Relaxed structures from a DFT study of interstitial H at the I1 stacking fault on (0001) in ZnO (P63mc)

They can include metastable forms and reference structures, such as a clean host or a free molecule. Learned potentials proposed many of the starting structures, and made any amorphous part.

A guest at one site (HO108Zn108, charge +1), relaxed in r2SCAN:
217
Lattice="9.7068 -5.6042 0 0 11.2085 0 -1.6178 0.934 23.4646" pbc="T T T"
Zn 3.233 0.003 0
Zn 1.615 2.804 0.001
Zn 4.85 2.804 0
O 4.848 -2.799 1.973
O 8.082 -2.797 1.974
O -0.007 0.003 1.973
O 3.23 0.006 1.984
O 6.467 0.003 1.973
O 1.612 2.806 1.985
O 4.846 2.804 1.984
O 8.084 2.806 1.973
O -0.008 5.609 1.974
O 3.23 5.609 1.973
O 6.466 5.609 1.972
O 1.612 8.409 1.972
Zn 6.465 -3.733 2.589
Zn 4.852 -0.932 2.588
Zn 8.083 -0.93 2.593
Zn -0.011 1.87 2.586
Zn 3.229 1.872 2.602
Zn 6.469 1.869 2.588
Zn 1.611 4.68 2.586
Zn 4.848 4.678 2.586
Zn 8.082 4.673 2.589
Zn -0.006 7.477 2.589
Zn 3.23 7.477 2.589
Zn 1.609 10.275 2.586
O 6.463 -3.732 4.574
O 4.852 -0.932 4.574
O 8.08 -0.928 4.578
O -0.017 1.869 4.573
O 3.224 1.875 4.599
O 6.47 1.869 4.574
O 1.609 4.686 4.573
O 4.846 4.682 4.571
O 8.08 4.674 4.573
O -0.008 7.478 4.574
O 3.228 7.479 4.573
O 1.605 10.275 4.571
Zn 8.075 -2.795 5.188
Zn 3.228 -0.014 5.165
Zn 6.464 0.004 5.195
Zn 1.588 2.82 5.157
Zn 4.862 2.817 5.165
Zn 8.085 2.809 5.186
Zn -0.012 5.614 5.188
Zn 3.23 5.614 5.186
Zn 6.466 5.611 5.187
Zn 1.61 8.408 5.187
Zn 4.846 8.407 5.186
Zn -0.011 11.209 5.186
O 8.074 -2.793 7.176
O 3.225 -0.003 7.164
O 6.456 0.009 7.185
O 1.574 2.828 7.167
O 4.851 2.813 7.164
O 8.083 2.811 7.174
O -0.015 5.613 7.176
O 3.23 5.61 7.175
O 6.466 5.61 7.174
O 1.611 8.409 7.174
O 4.843 8.408 7.174
O -0.007 11.211 7.175
Zn 3.19 1.895 7.591
Zn 4.844 -0.944 7.784
Zn 8.077 -0.927 7.791
Zn -0.029 1.865 7.778
Zn 6.476 1.881 7.784
Zn 1.606 4.698 7.778
Zn 4.849 4.681 7.785
Zn 8.08 4.676 7.793
Zn -0.008 7.481 7.786
Zn 3.226 7.478 7.793
Zn 6.46 7.475 7.786
Zn 1.606 10.273 7.785
H 4.319 1.244 9.402
O 3.51 1.711 9.686
O 6.473 -3.719 9.771
O 4.842 -0.911 9.781
O 8.097 -0.938 9.777
O 0.013 1.853 9.771
O 6.446 1.868 9.781
O 1.638 4.667 9.771
O 4.854 4.719 9.773
O 8.072 4.665 9.777
O -0.014 7.464 9.771
O 3.232 7.49 9.777
O 1.576 10.25 9.773
Zn 4.857 -2.799 10.411
Zn 8.076 -2.8 10.412
Zn 6.489 -0.01 10.427
Zn 8.089 2.798 10.411
Zn -0.008 5.615 10.412
Zn 3.237 5.638 10.424
Zn 6.488 5.639 10.419
Zn 1.596 8.376 10.419
Zn -0.028 11.191 10.424
Zn 3.166 -0.195 10.527
Zn 1.437 2.907 10.486
Zn 4.988 2.961 10.527
O 4.861 -2.802 12.39
O 8.106 -2.806 12.388
O 0.003 -0.002 12.396
O 3.236 -0.013 12.444
O 6.479 -0.004 12.397
O 1.644 2.788 12.389
O 4.865 2.809 12.444
O 8.093 2.796 12.39
O 0.012 5.592 12.388
O 3.239 5.604 12.396
O 6.476 5.602 12.395
O 1.622 8.404 12.395
Zn 8.092 -4.671 13.045
Zn 6.482 -1.875 13.039
Zn 8.101 0.929 13.039
Zn 1.62 6.537 13.045
Zn 4.861 6.539 13.041
Zn 0.004 9.335 13.041
Zn 1.608 0.921 13.066
Zn 4.869 0.925 13.053
Zn -0.001 3.737 13.059
Zn 6.506 3.748 13.074
Zn 3.243 3.752 13.066
Zn 3.243 9.305 13.074
O 8.093 -4.671 15.01
O 6.479 -1.872 15.006
O 1.619 0.934 15.022
O 4.858 0.932 15.017
O 8.096 0.93 15.006
O 0.009 3.731 15.013
O 3.237 3.735 15.022
O 6.48 3.736 15.029
O 1.621 6.536 15.01
O 4.858 6.537 15.008
O 0.004 9.338 15.008
O 3.24 9.333 15.029
Zn 4.865 -2.806 15.659
Zn 8.093 -2.805 15.656
Zn 3.241 -0.002 15.659
Zn 6.479 -0.004 15.653
Zn 1.623 2.799 15.669
Zn 4.858 2.799 15.659
Zn 8.099 2.795 15.659
Zn 0.005 5.603 15.656
Zn 3.24 5.608 15.659
Zn 6.475 5.608 15.661
Zn 1.616 8.402 15.661
Zn -0.001 11.203 15.659
O 4.858 -2.803 17.626
O 8.092 -2.802 17.623
O 0.001 -0.001 17.625
O 3.237 0 17.626
O 6.474 -0.001 17.621
O 1.62 2.802 17.632
O 4.855 2.802 17.626
O 8.093 2.8 17.626
O 0.002 5.602 17.623
O 3.238 5.604 17.626
O 6.474 5.606 17.627
O 1.618 8.404 17.627
Zn 8.092 -4.669 18.263
Zn 3.238 -1.869 18.259
Zn 6.475 -1.868 18.261
Zn 1.62 0.932 18.264
Zn 4.856 0.933 18.26
Zn 8.091 0.932 18.261
Zn 0.001 3.736 18.265
Zn 3.239 3.737 18.264
Zn 6.474 3.735 18.259
Zn 1.619 6.536 18.263
Zn 4.855 6.538 18.263
Zn 0.002 9.34 18.263
O 8.089 -4.668 20.234
O 3.235 -1.867 20.231
O 6.472 -1.868 20.232
O 1.617 0.935 20.235
O 4.853 0.935 20.232
O 8.089 0.934 20.232
O -0.001 3.737 20.235
O 3.234 3.737 20.235
O 6.47 3.736 20.231
O 1.617 6.538 20.234
O 4.852 6.539 20.234
O -0.001 9.342 20.234
Zn 4.853 -2.801 20.86
Zn 8.089 -2.801 20.864
Zn 0 0.001 20.864
Zn 3.235 0.001 20.862
Zn 6.471 0.001 20.86
Zn 1.617 2.803 20.865
Zn 4.853 2.803 20.862
Zn 8.088 2.802 20.86
Zn -0.001 5.604 20.864
Zn 3.235 5.604 20.864
Zn 6.471 5.604 20.859
Zn 1.618 8.407 20.859
O 4.85 -2.799 22.836
O 8.087 -2.798 22.841
O -0.002 0.003 22.84
O 3.231 0.003 22.838
O 6.468 0.003 22.836
O 1.614 2.805 22.842
O 4.849 2.805 22.838
O 8.085 2.804 22.836
O -0.004 5.605 22.841
O 3.233 5.605 22.84
O 6.468 5.606 22.835
O 1.615 8.408 22.835
Zn 8.085 -4.668 23.457
Zn 3.232 -1.866 23.457
Zn 6.467 -1.865 23.458
Zn 4.85 0.936 23.457
Zn 8.084 0.937 23.458
Zn 6.468 3.739 23.457
Zn 1.615 6.541 23.457
Zn 4.851 6.541 23.456
Zn -0.003 9.342 23.456

A guest at one site (HO108Zn108, charge +1), relaxed in r2SCAN:
217
Lattice="9.7068 -5.6042 0 0 11.2085 0 -1.6178 0.934 23.4646" pbc="T T T"
Zn 3.235 0.004 0.005
Zn 1.62 2.801 0.005
Zn 4.85 2.801 0.005
O 4.853 -2.8 1.969
O 8.09 -2.802 1.969
O 0 0.001 1.973
O 3.235 0.008 1.992
O 6.471 0.001 1.973
O 1.624 2.799 1.993
O 4.847 2.799 1.992
O 8.087 2.802 1.969
O 0.001 5.604 1.969
O 3.235 5.605 1.973
O 6.47 5.604 1.969
O 1.617 8.408 1.969
Zn 6.471 -3.736 2.58
Zn 4.857 -0.936 2.587
Zn 8.09 -0.934 2.581
Zn -0.004 1.867 2.587
Zn 3.235 1.869 2.626
Zn 6.475 1.867 2.587
Zn 1.617 4.675 2.587
Zn 4.854 4.675 2.587
Zn 8.087 4.67 2.581
Zn 0 7.473 2.58
Zn 3.235 7.475 2.581
Zn 1.614 10.272 2.587
O 6.471 -3.736 4.564
O 4.857 -0.937 4.576
O 8.09 -0.934 4.565
O -0.006 1.867 4.576
O 3.235 1.869 4.639
O 6.476 1.867 4.576
O 1.616 4.676 4.576
O 4.855 4.676 4.576
O 8.088 4.67 4.565
O 0 7.473 4.564
O 3.235 7.474 4.565
O 1.614 10.271 4.576
Zn 8.08 -2.798 5.182
Zn 3.235 -0.034 5.175
Zn 6.477 -0.003 5.183
Zn 1.588 2.82 5.175
Zn 4.883 2.82 5.175
Zn 8.097 2.806 5.182
Zn -0.008 5.611 5.182
Zn 3.235 5.612 5.183
Zn 6.479 5.611 5.182
Zn 1.616 8.398 5.182
Zn 4.854 8.398 5.182
Zn -0.007 11.205 5.183
O 8.083 -2.796 7.165
O 3.235 -0.013 7.203
O 6.473 -0.001 7.167
O 1.606 2.81 7.203
O 4.865 2.81 7.203
O 8.094 2.808 7.165
O -0.007 5.607 7.165
O 3.235 5.607 7.167
O 6.478 5.607 7.165
O 1.619 8.4 7.165
O 4.851 8.4 7.165
O -0.002 11.208 7.167
Zn 3.235 1.869 7.506
Zn 6.471 -3.736 7.788
Zn 4.878 -0.953 7.787
Zn 8.091 -0.935 7.797
Zn -0.03 1.857 7.787
Zn 6.5 1.857 7.787
Zn 1.613 4.702 7.787
Zn 4.858 4.702 7.787
Zn 8.086 4.669 7.797
Zn 0 7.473 7.788
Zn 3.235 7.475 7.797
Zn 1.593 10.255 7.787
O 6.471 -3.736 9.767
O 4.883 -0.956 9.767
O 8.095 -0.937 9.776
O -0.035 1.854 9.767
O 6.506 1.854 9.767
O 1.613 4.708 9.767
O 4.858 4.708 9.767
O 8.083 4.667 9.776
O 0 7.473 9.767
O 3.235 7.48 9.776
O 1.588 10.252 9.767
O 3.235 1.869 10.153
Zn 8.06 -2.795 10.423
Zn 3.235 -0.208 10.417
Zn 6.484 -0.007 10.424
Zn 8.117 2.809 10.423
Zn 1.437 2.907 10.416
Zn 5.034 2.907 10.417
Zn -0.02 5.626 10.422
Zn 3.235 5.62 10.424
Zn 6.491 5.626 10.423
Zn 1.609 8.379 10.423
Zn 4.862 8.379 10.423
Zn -0.013 11.202 10.424
H 3.235 1.869 11.131
O 4.853 -2.797 12.397
O 8.093 -2.804 12.396
O 3.235 0.008 12.387
O 6.476 -0.003 12.395
O 1.624 2.799 12.387
O 4.847 2.799 12.387
O 8.084 2.801 12.397
O 0.004 5.602 12.396
O 3.235 5.611 12.395
O 6.467 5.602 12.396
O 1.618 8.412 12.396
O -0.006 11.206 12.395
Zn 6.474 -1.871 13.044
Zn 8.093 0.933 13.044
Zn 1.616 6.543 13.043
Zn 4.854 6.543 13.044
Zn 8.084 6.537 13.043
Zn -0.004 9.338 13.044
Zn 1.599 0.924 13.054
Zn 4.872 0.924 13.055
Zn -0.003 3.738 13.052
Zn 6.474 3.738 13.053
Zn 3.235 3.758 13.054
Zn 3.235 9.337 13.053
O 8.088 -4.67 15.01
O 3.235 -1.866 15.015
O 6.471 -1.868 15.011
O 1.617 0.934 15.013
O 4.853 0.934 15.013
O 8.089 0.934 15.011
O 0.001 3.736 15.014
O 3.235 3.737 15.013
O 6.469 3.736 15.015
O 1.618 6.539 15.01
O 4.853 6.539 15.011
O -0.001 9.341 15.011
Zn 4.855 -2.802 15.653
Zn 8.088 -2.803 15.653
Zn 3.235 0.001 15.657
Zn 6.474 -0.001 15.655
Zn 1.618 2.802 15.656
Zn 4.852 2.802 15.657
Zn 8.089 2.801 15.653
Zn 0 5.606 15.653
Zn 3.235 5.608 15.655
Zn 6.47 5.606 15.654
Zn 1.616 8.407 15.654
Zn -0.003 11.207 15.655
O 4.853 -2.801 17.623
O 8.089 -2.802 17.622
O 0 0.001 17.623
O 3.235 0.001 17.624
O 6.471 0.001 17.624
O 1.618 2.802 17.623
O 4.852 2.802 17.624
O 8.089 2.802 17.623
O 0 5.604 17.622
O 3.235 5.604 17.623
O 6.471 5.605 17.623
O 1.617 8.407 17.623
Zn 8.089 -4.669 18.258
Zn 3.235 -1.867 18.257
Zn 6.472 -1.868 18.257
Zn 1.617 0.935 18.26
Zn 4.853 0.935 18.26
Zn 8.09 0.934 18.257
Zn 0 3.737 18.258
Zn 3.235 3.737 18.26
Zn 6.471 3.737 18.257
Zn 1.617 6.538 18.258
Zn 4.853 6.539 18.257
Zn 0 9.341 18.257
O 8.09 -4.669 20.232
O 3.235 -1.866 20.231
O 6.472 -1.868 20.231
O 1.617 0.936 20.232
O 4.852 0.935 20.233
O 8.09 0.933 20.231
O 0.001 3.736 20.231
O 3.234 3.736 20.232
O 6.469 3.736 20.231
O 1.617 6.538 20.232
O 4.852 6.538 20.231
O 0 9.343 20.231
Zn 4.853 -2.802 20.855
Zn 8.091 -2.801 20.86
Zn 0.001 0.002 20.861
Zn 3.234 0.002 20.861
Zn 6.471 0 20.856
Zn 1.617 2.803 20.865
Zn 4.851 2.803 20.861
Zn 8.089 2.803 20.855
Zn 0 5.603 20.86
Zn 3.235 5.603 20.861
Zn 6.471 5.605 20.855
Zn 1.617 8.407 20.855
O 4.853 -2.802 22.833
O 8.093 -2.8 22.839
O 0.003 0.003 22.839
O 3.232 0.003 22.839
O 6.47 0.001 22.834
O 1.618 2.803 22.843
O 4.849 2.805 22.839
O 8.089 2.803 22.833
O 0 5.6 22.839
O 3.235 5.6 22.839
O 6.472 5.606 22.834
O 1.618 8.405 22.834
Zn 3.235 -1.867 23.451
Zn 6.471 -1.867 23.451
Zn -1.617 0.935 23.454
Zn 4.853 0.935 23.454
Zn 8.089 0.934 23.451
Zn 6.471 3.737 23.451
Zn 1.618 6.538 23.454
Zn 4.853 6.539 23.451
Zn 0 9.341 23.451

A guest at one site (HO108Zn108, charge +1), relaxed in r2SCAN:
217
Lattice="9.7068 -5.6042 0 0 11.2085 0 -1.6178 0.934 23.4646" pbc="T T T"
H 1.618 1.559 1.597
O 1.618 2.497 1.871
O 8.046 -2.779 1.951
O 0.016 0.024 1.963
O 3.22 0.024 1.963
O 6.457 0.012 1.96
O 4.898 2.826 1.951
O 8.106 2.808 1.95
O -0.007 5.582 1.951
O 3.243 5.582 1.951
O 6.486 5.616 1.96
O 1.618 8.398 1.961
O 4.837 8.413 1.95
Zn 4.848 -0.938 2.589
Zn 8.059 -0.921 2.605
Zn 6.51 1.873 2.598
Zn 4.884 4.683 2.605
Zn 8.095 4.667 2.589
Zn -0.004 7.48 2.591
Zn 3.24 7.48 2.591
Zn 6.433 7.477 2.598
Zn 1.618 10.254 2.612
Zn 9.499 -3.772 2.708
Zn 3.444 1.832 2.709
Zn 1.618 4.864 2.656
O 4.848 -0.941 4.563
O 8.086 -0.94 4.573
O -0.017 1.864 4.621
O 3.254 1.864 4.622
O 6.475 1.865 4.569
O 1.618 4.639 4.559
O 4.857 4.664 4.573
O 8.095 4.664 4.563
O 0.005 7.451 4.562
O 3.231 7.451 4.562
O 6.468 7.469 4.569
O 1.618 10.265 4.578
Zn 3.236 -0.026 5.239
Zn 6.463 -0.003 5.214
Zn 1.618 2.78 5.235
Zn 8.098 2.794 5.212
Zn -0.011 5.593 5.229
Zn 3.248 5.593 5.229
Zn 6.48 5.601 5.214
Zn 1.618 8.391 5.214
Zn 4.845 8.398 5.212
Zn 0 11.182 5.239
Zn 8.058 -2.792 5.252
Zn 4.885 2.812 5.252
O 8.084 -2.804 7.207
O 3.236 -0.008 7.198
O 6.471 -0.005 7.182
O 1.618 2.796 7.193
O 4.859 2.8 7.207
O 8.093 2.796 7.179
O 0.003 5.595 7.186
O 3.233 5.595 7.187
O 6.472 5.599 7.182
O 1.618 8.399 7.18
O 4.851 8.4 7.179
O 0 11.201 7.198
Zn 4.858 -0.943 7.831
Zn 8.087 -0.933 7.838
Zn -0.002 1.861 7.836
Zn 3.238 1.861 7.836
Zn 6.48 1.86 7.834
Zn 1.618 4.663 7.839
Zn 4.857 4.672 7.837
Zn 8.085 4.661 7.831
Zn 0.002 7.467 7.828
Zn 3.234 7.467 7.828
Zn 6.463 7.464 7.834
Zn 1.618 10.263 7.836
O 4.855 -0.937 9.798
O 8.089 -0.934 9.803
O 0 1.865 9.803
O 3.236 1.866 9.802
O 6.474 1.865 9.8
O 1.618 4.668 9.803
O 4.854 4.67 9.802
O 8.089 4.666 9.798
O 0.001 7.468 9.795
O 3.236 7.469 9.795
O 6.47 7.469 9.8
O 1.618 10.269 9.802
Zn 8.088 -2.804 10.436
Zn 3.236 -0.004 10.436
Zn 6.471 -0.002 10.44
Zn 1.618 2.799 10.441
Zn 4.855 2.8 10.435
Zn 8.091 2.798 10.437
Zn 0.001 5.603 10.44
Zn 3.236 5.603 10.44
Zn 6.474 5.602 10.439
Zn 1.618 8.401 10.437
Zn 4.852 8.403 10.437
Zn 0 11.205 10.437
O 4.854 -2.801 12.413
O 8.09 -2.801 12.413
O 0 0.001 12.413
O 3.235 0 12.412
O 6.471 0 12.416
O 1.617 2.803 12.416
O 4.854 2.803 12.412
O 8.09 2.801 12.413
O 0 5.605 12.415
O 3.235 5.605 12.415
O 6.473 5.605 12.415
O 1.618 8.405 12.412
Zn 8.091 -4.668 13.044
Zn 3.235 -1.867 13.041
Zn 6.472 -1.868 13.044
Zn 1.618 0.935 13.043
Zn 4.853 0.935 13.041
Zn 8.09 0.934 13.045
Zn 0 3.737 13.047
Zn 3.236 3.736 13.044
Zn 6.472 3.736 13.041
Zn 1.617 6.538 13.046
Zn 4.854 6.539 13.042
Zn 0.001 9.341 13.041
O 8.09 -4.665 15.02
O 3.235 -1.865 15.017
O 6.473 -1.866 15.02
O 1.618 0.939 15.02
O 4.853 0.937 15.017
O 8.091 0.937 15.022
O 0 3.74 15.023
O 3.235 3.739 15.02
O 6.472 3.739 15.017
O 1.616 6.541 15.022
O 4.854 6.541 15.017
O 0 9.344 15.017
Zn 4.853 -2.799 15.638
Zn 8.09 -2.798 15.646
Zn 0 0.003 15.639
Zn 3.236 0.003 15.639
Zn 6.471 0.004 15.638
Zn 1.617 2.806 15.646
Zn 4.855 2.805 15.638
Zn 8.09 2.807 15.64
Zn 0 5.607 15.647
Zn 3.236 5.608 15.638
Zn 6.472 5.607 15.638
Zn 1.618 8.411 15.64
O 4.852 -2.796 17.618
O 8.091 -2.795 17.63
O 0 0.005 17.619
O 3.236 0.006 17.619
O 6.47 0.007 17.618
O 1.616 2.809 17.629
O 4.855 2.808 17.618
O 8.09 2.811 17.62
O 0 5.61 17.631
O 3.237 5.611 17.619
O 6.471 5.61 17.619
O 1.618 8.415 17.62
Zn 8.09 -4.668 18.234
Zn 3.236 -1.861 18.236
Zn 6.468 -1.86 18.232
Zn 1.618 0.936 18.234
Zn 4.853 0.941 18.234
Zn 8.085 0.944 18.232
Zn 0 3.743 18.248
Zn 3.24 3.744 18.231
Zn 6.471 3.743 18.235
Zn 1.623 6.548 18.232
Zn 4.855 6.545 18.234
Zn 0 9.347 18.239
O 8.09 -4.669 20.22
O 3.237 -1.859 20.22
O 6.465 -1.857 20.217
O 1.618 0.935 20.22
O 4.852 0.943 20.218
O 8.081 0.949 20.219
O 0 3.749 20.245
O 3.242 3.747 20.217
O 6.471 3.745 20.22
O 4.856 6.548 20.218
O 1.626 6.553 20.219
O 0 9.35 20.224
Zn 4.85 -2.795 20.833
Zn 8.073 -2.803 20.811
Zn 0 0.007 20.841
Zn 3.239 0.007 20.832
Zn 6.466 0.009 20.831
Zn 1.634 2.801 20.811
Zn 4.857 2.809 20.833
Zn 8.088 2.817 20.834
Zn 0 5.638 20.803
Zn 3.241 5.613 20.831
Zn 6.468 5.611 20.832
Zn 1.62 8.421 20.834
O 4.852 -2.796 22.819
O 8.081 -2.796 22.81
O 0 0.017 22.831
O 3.24 0.01 22.82
O 6.469 0.007 22.82
O 1.626 2.809 22.81
O 4.856 2.808 22.819
O 8.09 2.819 22.822
O 3.239 5.612 22.819
O 6.468 5.614 22.82
O 0 5.654 22.812
O 1.617 8.423 22.822
Zn 0 3.788 23.237
Zn 3.239 -1.857 23.43
Zn 6.464 -1.859 23.429
Zn 1.631 0.937 23.43
Zn 4.854 0.944 23.44
Zn 8.071 0.957 23.422
Zn 3.244 3.745 23.429
Zn 6.469 3.747 23.43
Zn 4.854 6.549 23.44
Zn 8.077 6.541 23.43
Zn 1.637 6.561 23.422
Zn 0 9.354 23.439

A guest at one site (HO108Zn108, charge +1), relaxed in r2SCAN:
217
Lattice="9.7068 -5.6042 0 0 11.2085 0 -1.6178 0.934 23.4646" pbc="T T T"
Zn 4.851 -2.802 0.004
Zn 8.089 -2.801 0.002
Zn 0.002 0.003 0.003
Zn 6.47 0.003 0.004
Zn 1.617 2.8 0.003
Zn 4.855 2.8 0.003
Zn 8.09 2.803 0.003
Zn 0 5.605 0.003
Zn 3.236 5.604 0.003
Zn 6.471 5.605 0.003
Zn 1.621 8.407 0.003
Zn 3.236 0 0.091
O 4.853 -2.797 1.969
O 8.09 -2.802 1.97
O 0.004 -0.001 1.968
O 3.236 0.001 2.015
O 6.467 -0.001 1.969
O 1.621 2.8 1.968
O 4.85 2.8 1.968
O 8.089 2.802 1.97
O 0 5.605 1.969
O 3.236 5.605 1.97
O 6.471 5.605 1.969
O 1.619 8.411 1.968
Zn 6.471 -3.736 2.61
Zn 4.866 -0.941 2.635
Zn 8.089 -0.934 2.61
Zn 0 1.869 2.611
Zn 3.235 1.883 2.635
Zn 6.471 1.869 2.612
Zn 1.618 4.671 2.61
Zn 4.854 4.671 2.61
Zn 8.089 4.671 2.61
Zn 0 7.473 2.61
Zn 3.236 7.473 2.612
Zn 1.605 10.268 2.635
O 6.471 -3.735 4.58
O 1.616 -0.934 4.596
O 4.855 -0.934 4.597
O 8.088 -0.933 4.58
O 0.001 1.869 4.58
O 3.235 1.871 4.596
O 6.471 1.869 4.581
O 1.618 4.669 4.579
O 4.854 4.67 4.58
O 8.09 4.672 4.579
O 0.001 7.473 4.58
O 3.236 7.473 4.581
Zn 8.089 -2.801 5.216
Zn -0.003 0.003 5.224
Zn 3.235 0.001 5.227
Zn 6.475 0.003 5.223
Zn 1.614 2.804 5.224
Zn 4.857 2.805 5.223
Zn 8.09 2.804 5.216
Zn 0.001 5.605 5.215
Zn 3.235 5.603 5.216
Zn 6.472 5.605 5.215
Zn 1.618 8.403 5.223
Zn 4.853 8.403 5.223
O 4.853 -2.802 7.195
O 8.091 -2.802 7.189
O 0 0.002 7.196
O 3.234 0.001 7.199
O 6.471 0.001 7.195
O 1.617 2.802 7.196
O 4.853 2.803 7.195
O 8.089 2.804 7.189
O 0.001 5.604 7.189
O 3.235 5.604 7.189
O 6.472 5.604 7.189
O 1.618 8.407 7.195
Zn 6.473 -3.736 7.819
Zn 1.617 -0.933 7.826
Zn 4.853 -0.933 7.823
Zn 8.09 -0.935 7.819
Zn 0 1.869 7.827
Zn 3.235 1.869 7.826
Zn 6.472 1.87 7.821
Zn 1.618 4.67 7.822
Zn 4.854 4.672 7.819
Zn 8.089 4.671 7.822
Zn -0.001 7.472 7.819
Zn 3.235 7.471 7.821
O 6.471 -3.734 9.796
O 1.618 -0.933 9.804
O 4.849 -0.931 9.801
O 8.088 -0.934 9.796
O 0.001 1.868 9.804
O 3.235 1.869 9.804
O 6.472 1.871 9.797
O 1.618 4.666 9.799
O 4.855 4.671 9.796
O 8.093 4.673 9.799
O 0.001 7.471 9.796
O 3.235 7.471 9.797
Zn 4.852 -2.801 10.417
Zn 8.088 -2.801 10.421
Zn 0.002 0.002 10.432
Zn 3.233 0.002 10.432
Zn 6.47 0.002 10.417
Zn 1.618 2.8 10.432
Zn 4.854 2.803 10.42
Zn 8.091 2.804 10.418
Zn 0 5.603 10.417
Zn 3.236 5.602 10.418
Zn 6.473 5.606 10.417
Zn 1.618 8.406 10.42
O 4.851 -2.801 12.404
O 8.089 -2.802 12.409
O 0.005 0.004 12.422
O 3.23 0.004 12.422
O 6.469 0.002 12.404
O 1.618 2.796 12.422
O 4.853 2.802 12.408
O 8.092 2.804 12.404
O 0 5.602 12.404
O 3.236 5.601 12.404
O 6.474 5.606 12.404
O 1.618 8.407 12.408
Zn 8.088 -4.669 13.026
Zn 6.469 -1.867 13.016
Zn 4.855 0.935 13.025
Zn 8.089 0.934 13.016
Zn -0.002 3.737 13.026
Zn 3.237 3.737 13.026
Zn 6.473 3.738 13.016
Zn 1.618 6.537 13.016
Zn 4.853 6.539 13.016
Zn 0.001 9.339 13.026
Zn 3.235 9.339 13.025
Zn 1.618 0.934 13.056
O 3.237 -1.868 15.014
O 6.471 -1.868 14.999
O 4.854 0.934 15.014
O 8.089 0.934 14.999
O 0 3.738 15.014
O 3.236 3.738 15.014
O 6.471 3.737 14.999
O 1.618 6.538 14.999
O 4.853 6.539 14.999
O 8.088 6.538 15.014
O -0.001 9.34 15.014
O 1.618 0.934 15.06
Zn 4.86 -2.806 15.615
Zn 8.084 -2.799 15.616
Zn 3.254 -0.011 15.623
Zn 6.478 -0.003 15.615
Zn 1.618 2.824 15.623
Zn 4.859 2.805 15.616
Zn 8.082 2.798 15.615
Zn 0 5.612 15.615
Zn 3.236 5.612 15.615
Zn 6.464 5.601 15.615
Zn 1.618 8.401 15.616
Zn -0.019 11.198 15.623
O 4.86 -2.803 17.599
O 8.086 -2.8 17.602
O 3.242 -0.003 17.644
O 6.476 -0.005 17.599
O 1.618 2.81 17.645
O 4.856 2.804 17.602
O 8.082 2.801 17.599
O 0.002 5.612 17.599
O 3.233 5.611 17.599
O 6.466 5.599 17.599
O 1.618 8.404 17.602
O -0.007 11.205 17.644
Zn 1.617 0.935 18.038
Zn 6.469 -1.866 18.229
Zn 4.881 0.945 18.217
Zn 8.089 0.934 18.217
Zn 6.473 3.738 18.229
Zn -0.023 3.755 18.217
Zn 3.259 3.755 18.216
Zn 1.618 6.536 18.229
Zn 4.853 6.539 18.217
Zn 8.061 6.55 18.216
Zn -0.004 9.311 18.216
Zn 3.24 9.312 18.217
O 6.465 -1.864 20.21
O 8.089 0.934 20.197
O 4.891 0.95 20.2
O 6.477 3.74 20.21
O -0.033 3.762 20.199
O 3.269 3.762 20.199
O 1.618 6.532 20.21
O 4.853 6.539 20.197
O 8.05 6.554 20.199
O -0.006 9.299 20.199
O 3.241 9.3 20.2
O 1.617 0.935 20.419
Zn 3.426 -0.109 20.842
Zn 1.618 3.024 20.841
Zn -0.193 11.098 20.841
Zn 8.076 -2.794 20.856
Zn 6.502 -0.006 20.852
Zn 4.866 2.81 20.856
Zn 8.067 2.778 20.852
Zn -0.01 5.636 20.852
Zn 3.245 5.636 20.852
Zn 6.439 5.598 20.852
Zn 1.618 8.392 20.856
Zn 4.875 8.383 20.852
H 1.614 0.936 21.395
O 4.85 -2.799 22.822
O 8.09 -2.802 22.823
O 0.019 0.011 22.8
O 3.217 0.011 22.801
O 6.467 0.002 22.822
O 1.618 2.781 22.8
O 4.852 2.802 22.823
O 8.093 2.806 22.822
O 0.001 5.6 22.822
O 3.235 5.6 22.822
O 6.476 5.606 22.822
O 1.618 8.408 22.823
